Relaxed point defects in CaFe4As2S4O24 (P1)

Each is one defect in a periodic cell, named by the atoms that it adds and removes. Nearby atoms may have rearranged, and its site needn't be the most stable one. Unless it was free, the lattice is the bulk crystal's, which may come from another functional.

One O vacancy (As8Ca4Fe16O95S16), relaxed in r2SCAN+rVV10:
139
Lattice="-8.9691 -4.5139 6.8365 -1.3268 -10.0181 -6.9062 -5.2613 -16.4286 13.6453" pbc="T T T"
O -3.861 -10.829 -4.292
S -2.81 -14.044 -3.287
O -3.552 -12.898 -2.699
Fe -2.985 -10.822 -2.532
O -2.764 -8.882 -2.206
O -4.843 -10.743 -1.88
S -2.12 -7.616 -1.816
Fe -4.249 -16.045 -1.162
O -7.656 -14.621 -0.43
O -2.467 -7.354 -0.406
As -5.483 -10.797 -0.309
O -6.077 -12.372 -0.185
O -6.664 -9.65 -0.088
O -1.47 -2.267 -0.062
O -3.875 -14.713 0.065
O -5.31 -17.113 0.155
O -4.278 -10.428 0.785
Fe -7.383 -13.154 0.97
Fe -2.233 -5.9 0.991
O -6.723 -18.312 1.604
As -4.378 -14.326 1.621
O -6.047 -14.251 1.856
O -3.579 -12.926 2.043
O -8.727 -14.003 2.216
O -7.223 -11.524 2.285
Fe -3.53 -11.1 2.343
O -3.597 -6.698 2.277
O -2.021 -4.264 2.264
Fe -8.71 -18.296 2.374
O -3.898 -15.596 2.631
O -2.973 -9.024 2.615
O -7.764 -8.216 2.627
O -8.052 -16.297 2.683
S -8.817 -15.119 3.173
S -3.69 -7.855 3.178
O -10.235 -15.486 3.312
Ca -5.726 -17.002 3.406
O -5.109 -8.176 3.369
O -10.345 -18.242 3.525
O -5.157 -10.994 3.486
Ca -9.626 -9.605 3.537
S -6.586 -11.309 3.607
O -7.69 -18.397 4.175
O -7.275 -10.154 4.255
O -11.96 -19.768 4.378
O -6.735 -12.504 4.443
Fe -6.837 -8.062 4.353
O -8.238 -14.773 4.481
O -3.034 -7.596 4.488
O -8.072 -20.747 4.714
O -6.734 -6.091 4.665
O -5.851 -19.728 4.751
O -9.619 -12.199 4.798
O -4.946 -15.318 4.937
O -4.511 -5.168 4.931
S -7.292 -19.546 5.049
O -8.664 -8.014 5.023
S -5.964 -4.909 5.088
Fe -8.048 -13.221 5.777
O -11.069 -15.827 6.068
O -5.865 -8.344 6.123
O -7.389 -23.271 6.157
As -10.996 -22.286 6.427
O -7.58 -19.213 6.448
As -5.592 -15.334 6.508
O -6.211 -16.9 6.605
O -9.969 -9.557 6.64
As -9.323 -7.994 6.588
O -5.73 -21.603 6.73
O -6.736 -14.153 6.737
O -8.969 -16.591 6.908
O -9.479 -14.183 6.905
O -7.91 -11.696 6.874
O -3.98 -9.532 6.98
S -6.263 -22.941 7.051
S -10.002 -15.563 7.05
S -4.809 -8.339 7.14
O -9.681 -21.988 7.505
O -4.367 -15.014 7.592
O -8.129 -7.658 7.702
Fe -7.468 -17.696 7.81
As -9.651 -25.965 8.378
O -10.543 -15.606 8.449
O -6.774 -22.849 8.457
As -8.215 -11.479 8.496
O -11.308 -25.986 8.788
O -8.822 -24.584 8.782
O -6.164 -18.677 8.819
O -9.889 -11.466 8.807
Fe -8.867 -22.732 8.973
O -7.422 -10.101 8.991
O -8.834 -18.535 9.072
O -7.35 -16.072 9.109
O -3.761 -11.315 9.07
O -12.753 -23.33 9.276
O -8.163 -20.84 9.453
O -7.702 -12.774 9.455
Ca -11.145 -28.35 10.01
S -8.872 -19.657 10.023
O -10.512 -22.777 10.109
Ca -9.638 -13.988 10.102
O -10.281 -19.991 10.272
O -5.273 -15.527 10.279
S -6.694 -15.868 10.426
O -5.129 -12.725 10.442
S -11.885 -23.119 10.469
O -7.849 -22.927 10.975
O -11.455 -15.614 10.992
O -7.412 -14.74 11.081
O -13.202 -26.663 11.15
O -12.494 -21.979 11.217
O -11.874 -24.312 11.322
Fe -12.019 -19.906 11.254
O -8.167 -19.381 11.29
O -6.8 -17.065 11.264
Fe -6.965 -12.692 11.331
O -11.918 -17.94 11.551
O -9.672 -17.028 11.608
O -8.809 -12.643 11.841
S -11.095 -16.759 11.888
Fe -13.22 -25.159 12.569
Fe -8.073 -17.816 12.621
O -11.098 -20.351 12.984
O -11.367 -16.405 13.282
O -13.204 -23.64 13.679
O -8.078 -16.252 13.668
O -10.12 -13.903 13.733
O -14.203 -28.496 13.79
O -9.03 -21.199 13.818
O -9.446 -18.777 13.825
S -10.024 -20.134 13.969
Fe -11.31 -14.919 14.707
As -13.492 -23.34 15.288
O -10.581 -20.149 15.359
O -12.6 -21.99 15.71
Fe -12.591 -20.163 16.007
O -12.086 -18.133 16.261
S -12.732 -16.933 16.874
O -11.528 -20.184 17.847
